Relaxed structures: In0.1875Ga0.8125Sb/Al0.1875Ga0.8125Sb on InAs(001)

Each layer is strained to the substrate's lattice, and an alloy is one quasirandom cell.

A superlattice of the two layers (Al4Ga40In4Sb48), relaxed in r2SCAN:
96
Lattice="8.6069 0 0 0 8.6069 0 0 0 37.3202" pbc="T T T"
In 0 0 0.825
Ga 4.303 0 0.77
Ga 0 4.303 0.81
Ga 4.303 4.303 0.774
Sb 2.179 4.303 2.338
Sb 6.428 4.303 2.338
Sb 2.268 0 2.421
Sb 6.339 0 2.421
Ga 2.216 2.172 3.914
Ga 6.391 2.172 3.914
Ga 2.216 6.435 3.914
Ga 6.391 6.435 3.914
Sb 0 2.152 5.335
Sb 0 6.455 5.335
Sb 4.303 2.166 5.548
Sb 4.304 6.441 5.548
In 0 0 7.08
Ga 4.304 0 7.098
In 0 4.303 7.08
Ga 4.303 4.303 7.094
Sb 2.236 0 8.739
Sb 6.371 0 8.739
Sb 2.25 4.303 8.718
Sb 6.357 4.303 8.718
Ga 2.203 2.166 10.261
Ga 6.404 2.166 10.261
Ga 2.203 6.441 10.261
Ga 6.404 6.441 10.261
Sb 0 2.233 11.72
Sb 0 6.374 11.72
Sb 4.304 2.149 11.869
Sb 4.303 6.458 11.869
In 0 0 13.37
Ga 4.303 0 13.413
Ga 0 4.303 13.354
Ga 4.303 4.303 13.396
Sb 2.145 4.303 14.923
Sb 6.461 4.303 14.923
Sb 2.229 0 15.022
Sb 6.378 0 15.022
Ga 2.166 2.179 16.508
Ga 6.44 2.179 16.508
Ga 2.166 6.428 16.508
Ga 6.441 6.428 16.508
Sb 0 2.164 18.03
Sb 0 6.443 18.03
Sb 4.303 2.177 18.063
Sb 4.303 6.43 18.063
Al 0 0 19.573
Ga 4.303 0 19.576
Ga 0 4.303 19.581
Ga 4.303 4.303 19.619
Sb 2.16 0 21.124
Sb 6.447 0 21.124
Sb 2.145 4.303 21.134
Sb 6.461 4.303 21.134
Ga 2.158 2.151 22.668
Ga 6.449 2.151 22.668
Ga 2.158 6.456 22.668
Ga 6.449 6.456 22.668
Sb 0 2.149 24.198
Sb 4.303 2.152 24.215
Sb 0 6.458 24.198
Sb 4.303 6.455 24.215
Al 0 4.303 25.75
Al 0 0 25.751
Ga 4.303 0 25.756
Ga 4.303 4.303 25.754
Sb 2.158 0 27.301
Sb 6.449 0 27.301
Sb 2.161 4.303 27.301
Sb 6.445 4.303 27.301
Ga 2.16 2.152 28.84
Ga 6.446 2.152 28.84
Ga 2.16 6.455 28.84
Ga 6.446 6.455 28.84
Sb 4.303 2.142 30.382
Sb 0 2.156 30.37
Sb 0 6.451 30.37
Sb 4.303 6.465 30.382
Al 0 0 31.926
Ga 4.303 0 31.938
Ga 0 4.303 31.911
Ga 4.303 4.303 31.894
Sb 2.168 4.303 33.433
Sb 6.439 4.303 33.433
Sb 2.155 0 33.483
Sb 6.451 0 33.483
Ga 2.169 2.173 34.996
Ga 6.437 2.173 34.996
Ga 2.169 6.434 34.996
Ga 6.437 6.434 34.996
Sb 0 2.238 36.499
Sb 0 6.369 36.499
Sb 4.303 2.156 36.556
Sb 4.303 6.451 36.556
